Relaxed structures from a DFT study of the etch step (*Si)3SiF + H(g) → (*Si)2SiHF + *Si• (H• breaking the Si-Si back bond) on Si(111), with one F on each top Si atom

They can include metastable forms and reference structures, such as a clean host or a free molecule. Learned potentials proposed many of the starting structures, and made any amorphous part.

A slab (F9H10Si54, net moment 1 μB), relaxed in r2SCAN+rVV10 with the first 27 atoms held:
73
Lattice="11.531 0 0 -5.7655 9.9861 0 0 0 25" pbc="T T F"
H 1.922 1.11 6
H 5.765 1.11 6
H 9.609 1.11 6
H 0 4.438 6
H 3.844 4.438 6
H 7.687 4.438 6
H -1.922 7.767 6
H 1.922 7.767 6
H 5.766 7.767 6
Si 1.922 1.11 7.495
Si 5.765 1.11 7.495
Si 9.609 1.11 7.495
Si 0 4.438 7.495
Si 3.844 4.438 7.495
Si 7.687 4.438 7.495
Si -1.922 7.767 7.495
Si 1.922 7.767 7.495
Si 5.766 7.767 7.495
Si 0 0 8.28
Si 3.844 0 8.28
Si 7.687 0 8.28
Si -1.922 3.329 8.28
Si 1.922 3.329 8.28
Si 5.766 3.329 8.28
Si -3.844 6.657 8.28
Si 0 6.657 8.28
Si 3.844 6.657 8.28
Si 0 0.001 10.628
Si 3.845 0.001 10.629
Si 7.688 0 10.628
Si -1.92 3.327 10.628
Si 1.923 3.328 10.63
Si 5.765 3.327 10.628
Si -3.843 6.657 10.625
Si 0.002 6.657 10.629
Si 3.843 6.657 10.628
Si 0.002 2.219 11.418
Si 3.844 2.219 11.418
Si 7.689 2.218 11.414
Si -1.921 5.547 11.41
Si 1.923 5.547 11.418
Si 5.768 5.548 11.408
Si -3.843 8.875 11.409
Si 0.001 8.876 11.413
Si 3.845 8.876 11.414
Si 0.002 2.219 13.774
Si 3.843 2.219 13.776
Si 7.688 2.218 13.769
Si -1.922 5.548 13.763
Si 1.922 5.546 13.776
Si 5.768 5.548 13.761
Si -3.843 8.874 13.762
Si 0.001 8.876 13.768
Si 3.845 8.876 13.769
Si 1.922 1.102 14.527
Si 5.767 1.108 14.527
Si 9.61 1.108 14.528
Si -0.004 4.44 14.529
Si 3.851 4.441 14.527
Si 7.689 4.439 14.523
Si -1.921 7.766 14.524
Si 1.923 7.767 14.528
Si 5.768 7.765 14.523
F 1.923 1.074 16.13
F 5.77 1.105 16.13
F 9.61 1.106 16.131
F 7.687 4.442 16.125
F -0.027 4.451 16.131
F 3.878 4.455 16.13
F -1.923 7.766 16.126
F 1.924 7.77 16.13
F 5.771 7.763 16.126
H 1.937 3.329 17.724

A slab (F9H10Si54, net moment 1 μB), relaxed in r2SCAN+rVV10 with the first 27 atoms held:
73
Lattice="11.531 0 0 -5.7655 9.9861 0 0 0 25" pbc="T T F"
H 1.922 1.11 6
H 5.766 1.11 6
H 9.609 1.11 6
H 0 4.438 6
H 3.844 4.438 6
H 7.687 4.438 6
H -1.922 7.767 6
H 1.922 7.767 6
H 5.766 7.767 6
Si 1.922 1.11 7.495
Si 5.766 1.11 7.495
Si 9.609 1.11 7.495
Si 0 4.438 7.495
Si 3.844 4.438 7.495
Si 7.687 4.438 7.495
Si -1.922 7.767 7.495
Si 1.922 7.767 7.495
Si 5.766 7.767 7.495
Si 0 0 8.28
Si 3.844 0 8.28
Si 7.687 0 8.28
Si -1.922 3.329 8.28
Si 1.922 3.329 8.28
Si 5.766 3.329 8.28
Si -3.844 6.658 8.28
Si 0 6.658 8.28
Si 3.844 6.658 8.28
Si 7.695 0.002 10.63
Si 11.524 0.002 10.63
Si -1.922 3.335 10.629
Si 1.917 3.335 10.623
Si 5.771 3.335 10.624
Si 0.013 6.651 10.639
Si 3.844 6.659 10.639
Si 7.676 6.652 10.638
Si -1.921 9.976 10.606
Si -0.001 2.222 11.414
Si 3.844 2.216 11.36
Si 7.69 2.223 11.414
Si -1.921 5.555 11.418
Si -3.842 8.883 11.394
Si 0 8.883 11.395
Si 3.844 8.875 11.439
Si 1.938 5.541 11.452
Si 5.752 5.542 11.452
Si 3.844 2.223 13.673
Si -3.828 8.922 13.737
Si -0.013 8.923 13.737
Si -0.014 2.233 13.769
Si 7.702 2.236 13.77
Si 1.924 5.536 13.819
Si 5.767 5.54 13.819
Si -1.92 5.578 13.774
Si 3.843 8.861 13.805
Si 9.609 1.104 14.535
Si 1.937 1.165 14.5
Si 5.752 1.167 14.5
Si -0.014 4.448 14.544
Si 7.705 4.451 14.544
Si -1.92 7.809 14.514
Si 1.877 7.793 14.533
Si 5.811 7.796 14.534
Si 3.846 4.916 15.038
H 3.851 3.669 15.85
F 9.61 1.127 16.138
F 1.983 1.171 16.102
F 5.707 1.17 16.102
F -0.025 4.427 16.147
F 7.717 4.43 16.147
F -1.92 7.815 16.116
F 1.756 7.87 16.127
F 5.933 7.874 16.128
F 3.844 6.062 16.182
